Relaxed structures: Sb(0001) on MoN(0001) (δ-MoN structure)

The metal film is strained to fit the substrate, and the learned potential PET-MAD placed it. DFT then relaxed the substrate's upper half and the film's two nearest planes, with the rest of the film rigid.

The substrate's slab alone (64 Mo and 64 N atoms), relaxed in r2SCAN+rVV10:
128
Lattice="11.4469 0 0 -5.7234 9.9133 0 0 0 32.5884" pbc="T T F"
N 1.433 0.835 5.507
N 4.284 0.833 5.5
N 7.156 0.835 5.507
N 10.008 0.833 5.5
N 2.853 3.297 5.509
N 8.576 3.297 5.509
N -1.429 5.792 5.507
N 1.422 5.79 5.5
N 4.294 5.792 5.507
N 7.146 5.79 5.5
N -0.009 8.253 5.509
N 5.715 8.253 5.509
Mo 2.859 0.045 6.61
Mo 8.582 0.045 6.61
Mo 1.474 2.451 6.612
Mo 4.248 2.454 6.607
Mo 7.197 2.451 6.612
Mo 9.972 2.454 6.607
Mo -0.003 5.002 6.61
Mo 5.72 5.002 6.61
Mo -1.388 7.408 6.612
Mo 1.387 7.411 6.607
Mo 4.335 7.408 6.612
Mo 7.11 7.411 6.607
Mo 5.722 0 6.669
Mo 11.445 0 6.669
Mo 2.86 4.957 6.669
Mo 8.584 4.957 6.669
N 0.003 3.298 7.914
N 5.727 3.298 7.914
N -2.859 8.255 7.914
N 2.865 8.255 7.914
N 1.44 0.82 8.093
N 4.271 0.84 8.061
N 7.164 0.82 8.093
N 9.994 0.84 8.061
N 2.863 3.303 8.106
N 8.586 3.303 8.106
N -1.422 5.777 8.093
N 1.409 5.797 8.061
N 4.302 5.777 8.093
N 7.133 5.797 8.061
N 0.001 8.26 8.106
N 5.724 8.26 8.106
Mo 1.321 2.517 9.449
Mo 7.044 2.517 9.449
Mo -1.541 7.473 9.449
Mo 4.182 7.473 9.449
Mo 5.654 0.058 9.484
Mo 11.377 0.058 9.484
Mo -1.311 2.506 9.453
Mo 4.413 2.506 9.453
Mo 0.048 4.83 9.457
Mo 5.772 4.83 9.457
Mo 2.792 5.015 9.484
Mo 8.515 5.015 9.484
Mo -4.173 7.462 9.453
Mo 1.551 7.462 9.453
Mo -2.813 9.787 9.457
Mo 2.91 9.787 9.457
N 2.862 1.652 10.747
N 8.585 1.652 10.747
N 0 6.609 10.747
N 5.723 6.609 10.747
N 0 1.651 10.925
N 5.723 1.651 10.925
N -1.432 4.131 10.925
N 1.432 4.131 10.925
N 4.292 4.131 10.925
N 7.155 4.131 10.925
N -2.862 6.608 10.925
N 2.862 6.608 10.925
N -4.293 9.088 10.925
N -1.43 9.088 10.925
N 1.43 9.088 10.925
N 4.293 9.088 10.925
Mo 2.843 0.135 12.288
Mo 8.567 0.135 12.288
Mo 1.479 2.418 12.268
Mo 4.227 2.41 12.273
Mo 7.202 2.418 12.268
Mo 9.95 2.41 12.273
Mo -2.834 4.944 12.286
Mo 2.889 4.944 12.286
Mo -0.018 5.091 12.288
Mo 5.705 5.091 12.288
Mo -1.383 7.374 12.268
Mo 1.365 7.367 12.273
Mo 4.341 7.374 12.268
Mo 7.088 7.367 12.273
Mo -5.696 9.9 12.286
Mo 0.027 9.9 12.286
N 4.307 0.839 13.704
N 10.031 0.839 13.704
N -0.009 3.325 13.672
N 5.715 3.325 13.672
N 1.445 5.795 13.704
N 7.169 5.795 13.704
N -2.871 8.281 13.672
N 2.853 8.281 13.672
N 1.425 0.839 13.761
N 7.149 0.839 13.761
N -1.436 5.796 13.761
N 4.287 5.796 13.761
Mo 1.454 2.534 14.991
Mo 7.177 2.534 14.991
Mo -1.408 7.49 14.991
Mo 4.315 7.49 14.991
Mo 2.899 0.019 15.077
Mo 8.623 0.019 15.077
Mo -0.02 0.053 15.108
Mo 5.704 0.053 15.108
Mo -1.427 2.472 15.075
Mo 4.296 2.472 15.075
Mo -2.881 5.009 15.108
Mo 0.038 4.976 15.077
Mo 2.842 5.009 15.108
Mo 5.761 4.976 15.077
Mo -4.289 7.429 15.075
Mo 1.434 7.429 15.075
N 2.855 3.319 16.066
N 8.579 3.319 16.066
N -0.007 8.276 16.066
N 5.717 8.276 16.066
N 4.299 0.86 16.213
N 10.022 0.86 16.213
N 1.437 5.816 16.213
N 7.16 5.816 16.213

The strained film alone (42 Sb atoms), relaxed in r2SCAN+rVV10:
42
Lattice="11.4469 0 0 -5.7234 9.9133 0 0 0 32.5884" pbc="T T F"
Sb 4.905 0.081 18.239
Sb 8.993 1.497 18.239
Sb 1.634 2.913 18.239
Sb 5.722 4.329 18.239
Sb -1.636 5.746 18.239
Sb 2.452 7.162 18.239
Sb -4.907 8.578 18.239
Sb -0.001 1.025 19.751
Sb 4.087 2.441 19.751
Sb 8.176 3.857 19.751
Sb 0.817 5.274 19.751
Sb 4.905 6.69 19.751
Sb -2.454 8.106 19.751
Sb 1.634 9.522 19.751
Sb 2.45 0.551 22.072
Sb 6.538 1.968 22.072
Sb -0.821 3.384 22.072
Sb 3.268 4.8 22.072
Sb 7.356 6.216 22.072
Sb -0.003 7.632 22.072
Sb 4.085 9.048 22.072
Sb 4.903 0.079 23.582
Sb 8.991 1.495 23.582
Sb 1.632 2.912 23.582
Sb 5.721 4.328 23.582
Sb -1.638 5.744 23.582
Sb 2.45 7.16 23.582
Sb -4.909 8.576 23.582
Sb -0.003 1.023 25.853
Sb 4.085 2.44 25.853
Sb 8.174 3.856 25.853
Sb 0.815 5.272 25.853
Sb 4.903 6.688 25.853
Sb -2.456 8.104 25.853
Sb 1.632 9.521 25.853
Sb 2.45 0.551 27.363
Sb 6.538 1.968 27.363
Sb -0.821 3.384 27.363
Sb 3.268 4.8 27.363
Sb 7.356 6.216 27.363
Sb -0.003 7.632 27.363
Sb 4.085 9.048 27.363
